Relaxed crystal structures

Li3Fe2O5 (P-1), relaxed in r2SCAN+U:
{"group": "P-1", "cell": {"a": 5.082, "b": 7.747, "c": 5.038, "alpha": 95.14, "beta": 110.03, "gamma": 69.35}, "sites": [["Fe", "2i", 0.9053, 0.1989, 0.0048], ["Fe", "2i", 0.8061, 0.4023, 0.5022], ["Li", "2i", 0.5855, 0.8147, 0.504], ["Li", "2i", 0.7008, 0.607, 0.9974], ["Li", "1d", 0.5, 0, 0], ["Li", "1b", 0, 0, 0.5], ["O", "2i", 0.6832, 0.2129, 0.2335], ["O", "2i", 0.1208, 0.2054, 0.777], ["O", "2i", 0.0521, 0.4007, 0.2687], ["O", "2i", 0.5708, 0.3874, 0.7433], ["O", "2i", 0.2331, 0.0093, 0.2334]]}
